Relaxed surfaces of YBiO3 (R3c)

Miller indices refer to the conventional cell with roughly a = 6.0 Å, c = 15.3 Å. A slab's termination, or an adsorbate's site, needn't be the most stable one. Unless it was free, the lattice is the bulk crystal's, which may come from another functional.

A (01-12) slab (6 Bi, 18 O and 6 Y atoms), relaxed in r2SCAN with the first 10 atoms held:
30
Lattice="6.0545 0 0 0 6.1075 0 0 0 26.2" pbc="T T F"
O 1.02 2.196 11.95
O 2.007 5.249 11.95
Y 0 0.085 12.039
Y 3.027 3.138 12.039
O 4.435 1.601 12.801
O 4.647 4.655 12.801
Bi 0 2.696 13.861
Bi 3.027 5.749 13.861
O 0.599 0.59 14.25
O 2.428 3.643 14.25
O 5.067 2.198 7.7
O 4.015 5.252 7.7
Y 5.911 0.131 7.896
Y 3.17 3.185 7.896
O 1.656 1.629 8.487
O 1.372 4.683 8.487
Bi 0.105 2.718 9.653
Bi 2.922 5.772 9.653
O 5.474 0.58 9.94
O 3.608 3.634 9.94
O 5.164 2.366 16.097
O 3.918 5.42 16.097
Y 0.051 0.117 16.366
Y 2.976 3.171 16.366
O 1.856 1.382 17.001
O 1.172 4.436 17.001
Bi 5.888 2.887 18.112
Bi 3.194 5.941 18.112
O 5.126 0.727 18.287
O 3.956 3.781 18.287

A (11-20) slab (8 Bi, 24 O and 8 Y atoms), relaxed in r2SCAN:
40
Lattice="6.1075 0 0 0.1054 8.5993 0 0 0 28.3954" pbc="T T F"
O 4.295 3.607 8.776
O 4.257 0.451 8.972
O 0.634 6.471 9.047
Bi 3.114 2.083 9.47
Y 6.041 4.335 9.739
Bi 2.661 6.384 9.688
Y 6.186 8.564 9.903
O 0.354 2.15 10.486
O 2.139 8.054 10.856
O 1.846 4.891 10.959
O 4.81 5.147 11.242
O 3.516 2.216 11.702
O 5.373 8.535 11.931
Bi 5.87 1.922 12.603
Y 3.183 4.282 12.581
Y 3.075 0.138 12.678
Bi 5.746 6.192 12.911
O 3.631 6.625 13.232
O 1.351 0.908 13.889
O 5.055 4.359 13.953
O 2.002 4.359 14.443
O 4.405 0.908 14.506
O 0.577 6.625 15.163
Bi 2.692 6.192 15.484
Y 0.021 0.138 15.718
Bi 2.817 1.922 15.792
Y 0.129 4.282 15.814
O 2.32 8.535 16.465
O 0.462 2.216 16.693
O 1.757 5.147 17.154
O 4.9 4.891 17.436
O 5.192 8.054 17.54
O 3.408 2.15 17.91
Y 3.132 8.564 18.493
Y 2.987 4.335 18.656
Bi 5.715 6.384 18.707
Bi 0.061 2.083 18.925
O 3.688 6.471 19.348
O 1.203 0.451 19.424
O 1.241 3.607 19.619

A (11-23) slab (10 Bi, 30 O and 10 Y atoms), relaxed in r2SCAN with the first 14 atoms held:
50
Lattice="6.1075 0 0 3.001 10.0481 0 0 0 27.9019" pbc="T T F"
O 2.196 0.915 11.962
Y 6.192 1.799 12.48
Bi 2.643 8.331 12.831
O 6.644 8.706 13.44
O 4.655 2.745 13.771
Y 3.138 4.535 13.775
O 1.601 2.937 13.862
Bi 2.696 1.019 14.127
O 5.249 5.495 14.131
O 0.59 0.311 14.222
O 2.196 6.387 14.553
Y 6.192 7.271 15.07
Bi 5.749 3.755 15.422
O 3.643 4.13 16.03
Bi 5.424 7.629 7.864
O 3.516 8.039 8.498
O 4.472 2.237 8.806
Bi 5.579 0.3 9.016
O 1.169 1.777 9.032
Y 6.138 3.765 8.99
O 5.292 5.843 9.035
O 6.37 9.032 9.042
O 2.138 4.506 9.092
Y 3.085 6.359 9.958
Bi 2.808 2.706 10.142
O 5.233 0.184 11.145
O 6.227 3.527 11.087
O 7.69 7.363 11.212
Y 6.059 9.051 11.232
O 4.519 7.52 11.401
O 3.691 4.922 11.623
Bi 5.719 5.605 11.914
O 4.441 8.064 16.11
O 7.705 8.46 16.392
Y 3.24 9.979 16.391
O 2.356 0.874 16.648
O 6.515 5.748 16.69
Bi 2.801 6.61 16.715
O 5.43 1.832 17.144
Y 3.176 2.784 17.791
Bi 5.984 9.422 18.134
O 3.777 9.557 18.642
O 1.365 3.517 18.712
Y 6.307 5.479 18.809
O 4.728 3.832 19.043
O 2.044 6.732 19.026
O 3.661 1.052 19.209
Bi 5.907 2.088 19.218
O 5.165 7.09 19.79
Y 3.373 7.956 19.98

A (10-10) slab (12 Bi, 36 O and 12 Y atoms), relaxed in r2SCAN with the first 20 atoms held:
60
Lattice="6.0545 0 0 0 15.0246 0 0 0 24.7485" pbc="T T F"
O 4.435 1.655 11.146
O 1.62 9.167 11.146
O 2.428 4.159 11.165
O 3.627 11.671 11.165
Bi 0 3.159 11.389
Y 0 7.487 11.389
Bi 0 10.671 11.389
Y 0 14.999 11.389
O 4.048 6.663 11.855
O 2.007 14.175 11.855
O 0.599 1.655 12.913
O 1.407 6.663 12.893
O 5.455 9.167 12.913
O 4.647 14.175 12.893
Bi 3.027 0.655 13.136
Y 3.027 4.983 13.136
Bi 3.027 8.167 13.136
Y 3.027 12.495 13.136
O 5.034 4.159 13.603
O 1.02 11.671 13.603
O 5.446 6.939 7.403
O 0.608 14.451 7.403
Bi 0.053 1.337 7.789
Bi 6.001 8.849 7.789
O 4.136 1.059 8.188
Y 0.085 5.092 8.182
O 1.919 8.571 8.188
Y 5.97 12.604 8.182
O 2.057 4.181 8.331
O 3.997 11.693 8.331
O 4.75 3.96 9.329
O 1.305 11.473 9.329
Y 3.118 2.441 9.497
Y 2.936 9.953 9.497
Bi 2.892 5.668 9.703
Bi 3.162 13.181 9.703
O 0.944 1.58 9.87
O 0.777 6.143 9.889
O 5.111 9.092 9.87
O 5.277 13.656 9.889
O 3.819 6.6 14.623
O 2.236 14.113 14.623
O 1.794 4.089 14.87
Bi 5.883 5.64 14.923
O 4.26 11.601 14.87
Bi 0.171 13.152 14.923
Y 6.022 2.34 15.003
Y 0.033 9.853 15.003
O 4.176 1.237 15.196
O 1.878 8.749 15.196
O 5.019 4.154 16.244
O 1.036 11.666 16.244
O 1.183 1.356 16.42
O 4.872 8.868 16.42
Y 2.882 0.142 16.456
Y 3.173 7.654 16.456
Bi 2.925 3.878 16.741
Bi 3.13 11.391 16.741
O 2.549 5.777 17.31
O 3.506 13.29 17.31
